Relaxed surfaces of Rh2SbTe (P-6m2)

Miller indices refer to the conventional cell with roughly a = 4.0 Å, c = 5.6 Å. A slab's termination, or an adsorbate's site, needn't be the most stable one. Unless it was free, the lattice is the bulk crystal's, which may come from another functional.

A (10-10) slab (10 Rh, 5 Sb and 5 Te atoms), relaxed in r2SCAN+rVV10 with the first 10 atoms held:
20
Lattice="3.9879 0 0 0 5.6153 0 0 0 30.4567" pbc="T T F"
Rh 0 1.388 11.775
Rh 0 4.227 11.775
Sb 1.994 0 12.926
Te 0 2.808 14.077
Rh 1.994 1.388 15.228
Rh 1.994 4.227 15.228
Sb 0 0 16.38
Te 1.994 2.808 17.531
Rh 0 1.388 18.682
Rh 0 4.227 18.682
Te 0 2.808 7.26
Rh 1.994 1.436 8.5
Rh 1.994 4.18 8.5
Sb 0 0 9.425
Te 1.994 2.808 10.672
Sb 1.994 0 19.767
Te 0 2.808 21.057
Rh 1.994 1.366 21.961
Rh 1.994 4.25 21.961
Sb 0 0 23.147

A (10-11) slab (20 Rh, 10 Sb and 10 Te atoms), relaxed in r2SCAN+rVV10 with the first 18 atoms held:
40
Lattice="3.9879 0 0 0 13.1847 0 0 0 29.0487" pbc="T T F"
Rh 1.994 4.156 11.566
Rh 0 10.748 11.566
Sb 0 2.371 11.819
Sb 1.994 8.963 11.819
Rh 1.994 6.575 13.053
Rh 0 13.167 13.053
Te 1.994 4.159 14.271
Te 0 10.752 14.271
Rh 0 2.347 14.508
Rh 1.994 8.939 14.508
Sb 1.994 0.561 14.761
Sb 0 7.154 14.761
Rh 0 4.766 15.995
Rh 1.994 11.358 15.995
Te 0 2.35 17.213
Te 1.994 8.942 17.213
Rh 1.994 0.537 17.449
Rh 0 7.13 17.449
Sb 1.994 4.403 7.99
Te 0 1.111 8.329
Te 1.994 7.794 8.256
Rh 0 6.107 8.732
Rh 1.994 12.503 8.827
Sb 0 10.827 8.885
Rh 0 3.507 9.43
Rh 0 8.481 10.084
Rh 1.994 1.684 10.243
Te 0 5.991 11.272
Te 1.994 12.54 11.373
Sb 1.994 5.291 17.603
Sb 0 11.927 17.641
Rh 0 9.59 18.874
Rh 1.994 2.95 19.051
Te 1.994 0.453 20.123
Rh 1.994 5.648 20.069
Rh 0 11.972 20.211
Te 0 7.357 20.379
Sb 0 4.048 20.601
Sb 1.994 10.23 20.631
Rh 0 1.603 21.075

A (10-12) slab (14 Rh, 7 Sb and 7 Te atoms), relaxed in r2SCAN+rVV10 with the first 12 atoms held:
28
Lattice="3.9879 0 0 0 8.9017 0 0 0 28.1376" pbc="T T F"
Sb 1.994 2.649 11.527
Rh 0 4.418 11.878
Rh 1.994 8.889 11.903
Te 1.994 6.207 12.253
Sb 0 8.871 13.706
Rh 1.994 1.738 14.056
Rh 0 6.209 14.081
Te 0 3.527 14.432
Sb 1.994 6.191 15.884
Rh 0 7.96 16.235
Rh 1.994 3.529 16.26
Te 1.994 0.847 16.61
Sb 1.994 7.5 7.038
Te 1.994 2.287 7.592
Rh 0 0.362 7.754
Rh 1.994 4.913 7.983
Sb 0 5.409 9.453
Rh 0 2.685 9.593
Rh 1.994 7.254 9.637
Te 0 0.119 10.206
Sb 0 3.393 17.962
Rh 1.994 5.142 18.494
Rh 0 0.782 18.623
Te 0 6.983 18.667
Rh 1.994 7.498 20.128
Rh 0 3.068 20.431
Sb 1.994 1.219 20.477
Te 1.994 4.819 21.105

A (20-21) slab (42 Rh, 21 Sb and 21 Te atoms), relaxed in r2SCAN+rVV10 with the first 27 atoms held:
84
Lattice="11.9177 0 0 -2.0016 11.7949 0 0 0 25.8936" pbc="T T F"
Rh 5.265 2.916 11.287
Rh 4.598 6.848 11.287
Rh 3.931 10.779 11.287
Sb 3.957 0.672 11.979
Sb 3.29 4.603 11.979
Sb 2.623 8.535 11.979
Rh 7.941 3.37 12.122
Rh 7.274 7.302 12.122
Rh 6.607 11.233 12.122
Te 0.644 2.132 12.254
Te -0.023 6.063 12.254
Te -0.69 9.995 12.254
Rh 10.557 3.814 12.937
Rh 9.889 7.746 12.937
Rh 9.222 11.677 12.937
Sb 9.249 1.57 13.63
Sb 8.582 5.501 13.63
Sb 7.914 9.433 13.63
Rh 1.982 0.336 13.772
Rh 1.315 4.268 13.772
Rh 0.648 8.2 13.772
Te 5.936 3.03 13.905
Te 5.269 6.961 13.905
Te 4.601 10.893 13.905
Rh 4.598 0.78 14.588
Rh 3.931 4.712 14.588
Rh 3.263 8.644 14.588
Sb 3.343 10.678 7.299
Te 7.897 3.335 7.411
Te 7.218 7.324 7.413
Te 6.784 11.256 7.36
Rh 6.707 1.027 8.17
Rh 5.92 5.051 8.166
Rh 5.339 9.109 8.177
Sb 4.683 2.809 8.645
Sb 4.007 6.754 8.643
Te 1.661 0.281 8.689
Te 0.33 8.141 8.69
Te 1.279 4.259 8.936
Rh 9.247 1.576 9.01
Rh 8.502 5.495 9.007
Rh 7.93 9.41 9.006
Rh 4.18 0.327 9.089
Rh 2.722 8.93 9.091
Rh -1.314 9.885 9.736
Rh -0.003 2.053 9.767
Rh -0.668 5.913 9.762
Sb 9.917 3.716 10.31
Sb 9.292 7.619 10.317
Sb 8.624 11.578 10.316
Rh 2.648 2.514 10.486
Rh 1.986 6.366 10.488
Te 7.262 1.211 10.626
Te 5.938 9.114 10.63
Te 6.559 5.161 10.652
Rh 1.238 10.321 10.737
Sb 2.658 2.466 15.195
Sb 1.965 6.41 15.16
Sb 1.357 10.353 15.294
Rh 7.277 1.308 15.386
Rh 6.635 5.159 15.402
Rh 5.97 8.997 15.354
Te 0.041 0.01 15.627
Te -0.679 4.025 15.628
Te 10.511 7.851 15.604
Rh 9.944 1.721 16.091
Rh 9.267 5.612 16.09
Rh 8.577 9.603 16.106
Rh 4.193 10.766 16.509
Rh 0.682 2.265 16.873
Sb 8.04 3.383 16.886
Rh 0.076 6.175 16.89
Sb 7.388 7.341 16.923
Rh -0.618 9.893 16.93
Sb 6.746 11.297 16.959
Te 4.594 4.674 17.266
Rh 2.734 6.559 17.538
Rh 3.403 2.263 17.601
Te 4.434 8.523 17.684
Rh 1.786 10.983 17.746
Te 5.661 1.044 17.955
Sb 1.619 4.255 18.375
Sb 1.12 8.496 18.356
Sb 1.665 0.411 18.461
